Relaxed structures from a DFT study of an adlayer of acac on Ru(10-15)

They can include metastable forms and reference structures, such as a clean host or a free molecule. Learned potentials proposed many of the starting structures, and made any amorphous part.

A slab (C35H49O14Ru80), relaxed in rev-vdW-DF2 with the first 40 atoms held:
178
Lattice="12.5651 0 0 -1.1695 10.7792 0 0 0 27.5" pbc="T T F"
Ru 6.883 0.747 6
Ru 6.591 3.442 6
Ru 6.299 6.136 6
Ru 6.006 8.831 6
Ru 0.308 0.034 6.134
Ru 0.016 2.728 6.134
Ru -0.276 5.423 6.134
Ru -0.569 8.118 6.134
Ru 4.544 1.856 6.803
Ru 4.252 4.551 6.803
Ru 3.96 7.246 6.803
Ru 3.667 9.941 6.803
Ru 10.535 1.143 6.937
Ru 10.242 3.838 6.937
Ru 9.95 6.533 6.937
Ru 9.657 9.227 6.937
Ru 2.498 0.271 7.607
Ru 2.205 2.966 7.607
Ru 1.913 5.661 7.607
Ru 1.621 8.355 7.607
Ru 8.196 2.252 7.741
Ru 7.903 4.947 7.741
Ru 7.611 7.642 7.741
Ru 7.318 10.337 7.741
Ru 0.159 1.381 8.41
Ru -0.134 4.075 8.41
Ru -0.426 6.77 8.41
Ru -0.718 9.465 8.41
Ru 6.149 0.667 8.544
Ru 5.857 3.362 8.544
Ru 5.564 6.057 8.544
Ru 5.272 8.752 8.544
Ru 10.385 2.49 9.214
Ru 10.092 5.185 9.214
Ru 9.8 7.88 9.214
Ru 9.508 10.574 9.214
Ru 3.81 1.777 9.348
Ru 3.518 4.471 9.348
Ru 3.225 7.166 9.348
Ru 2.933 9.861 9.348
Ru 8.331 0.905 9.999
Ru 8.036 3.606 10.017
Ru 7.76 6.29 10.003
Ru 7.46 8.983 9.998
Ru 1.772 0.206 10.126
Ru 0.906 8.265 10.125
Ru 1.478 2.893 10.157
Ru 1.177 5.571 10.153
Ru 5.998 2.01 10.813
Ru 5.713 4.71 10.793
Ru 5.439 7.409 10.773
Ru 5.136 10.102 10.796
Ru 11.697 3.98 10.935
Ru 11.402 6.684 10.938
Ru 11.09 9.389 10.903
Ru 11.984 1.318 10.953
Ru 3.95 0.413 11.613
Ru 3.639 3.113 11.635
Ru 3.334 5.829 11.611
Ru 3.079 8.508 11.616
Ru 9.622 2.41 11.679
Ru 9.354 5.097 11.7
Ru 9.032 7.792 11.706
Ru 8.772 10.494 11.664
Ru 0.659 9.624 12.308
Ru 1.592 1.486 12.376
Ru 1.248 4.235 12.417
Ru 0.968 6.974 12.375
Ru 7.548 0.824 12.477
Ru 7.223 3.513 12.502
Ru 6.969 6.219 12.494
Ru 6.694 8.939 12.512
Ru 11.521 5.343 13.116
Ru 11.115 8.072 13.091
Ru 10.935 10.675 13.094
Ru 11.7 2.602 13.155
Ru 4.681 7.316 13.23
Ru 5.239 1.899 13.294
Ru 4.839 4.663 13.266
Ru 4.385 9.957 13.297
H 2.111 9.582 13.608
H 9.594 0.391 13.768
H 9.476 6.02 13.99
O 2.508 1.278 14.314
H 7.952 2.699 14.375
O 1.885 4.631 14.372
O 1.175 7.36 14.436
C 1.3 9.704 14.447
H 6.96 4.245 14.588
O 7.121 6.437 14.568
H 3.378 7.066 14.638
O 7.082 9.17 14.593
C 9.222 0.517 14.806
H 0.65 2.549 14.829
O 10.707 9.46 14.801
O 10.6 2.418 14.866
C 2.645 0.231 15.036
C 7.492 3.412 15.108
C 9.356 6.091 15.084
C 1.095 8.454 15.105
O 11.544 5.394 15.168
O 5.637 1.937 15.289
O 4.692 4.883 15.309
C 7.374 10.175 15.331
C 4.207 7.182 15.414
O 4.239 9.543 15.356
H 0.338 0.715 15.497
C 9.827 1.589 15.484
C 8.048 6.374 15.455
C 1.493 4.332 15.578
H 8.316 3.866 15.664
C 0.753 3.072 15.796
C 10.474 5.704 15.822
C 6.498 2.665 15.936
C 4.49 5.908 16.045
C 4.218 8.473 16.057
C 10.668 9.787 16.094
H -0.243 3.26 16.207
H 4.266 0.63 16.285
H 2.139 6.168 16.303
C 12.532 0.28 16.429
C 3.183 0.459 16.398
H 1.303 2.411 16.47
H 9.507 8.134 16.536
C 0.712 8.256 16.539
C 1.752 5.207 16.618
H -0.076 7.494 16.58
H 2.798 1.383 16.846
C 6.942 10.081 16.762
H 11.878 1.011 16.907
C 7.591 6.52 16.867
H 6.696 7.146 16.862
H 6.076 10.744 16.927
C 9.668 1.887 16.951
C 10.025 8.976 16.986
H 6.644 9.056 16.972
H 0.37 9.164 17.032
H 0.806 0.13 17.116
H 1.541 7.843 17.133
H 1.9 10.396 17.083
H 8.613 1.968 17.24
H 10.189 2.823 17.183
H 7.301 5.526 17.243
C 6.553 2.824 17.316
C 10.553 5.563 17.314
C 4.559 5.654 17.524
C 4.186 8.663 17.55
H 7.731 10.354 17.465
H 10.093 1.085 17.57
H 11.527 5.144 17.586
H 8.322 6.948 17.562
H 7.252 3.59 17.654
H 4.583 4.568 17.671
H 9.749 4.915 17.695
H 10.432 6.526 17.83
H 4.15 9.731 17.79
C 1.508 5.106 18.027
H 5.456 6.08 17.986
H 3.319 8.145 17.989
H 5.067 8.224 18.039
H 3.701 6.086 18.052
O 5.231 1.07 18.226
C 5.861 2.131 18.373
H 0.141 3.415 18.375
C 9.958 9.047 18.433
H 1.86 3.029 18.558
C 1.104 3.815 18.726
O 1.708 6.111 18.752
H 11.641 0.327 18.995
O 9.273 8.207 19.047
H -0.749 9.958 19.092
C 10.731 10.068 19.249
C 5.942 2.755 19.758
H 1.036 4.02 19.801
H 5.037 3.365 19.924
H 6.813 3.412 19.885
H 10.509 9.892 20.308
H 5.95 1.964 20.518
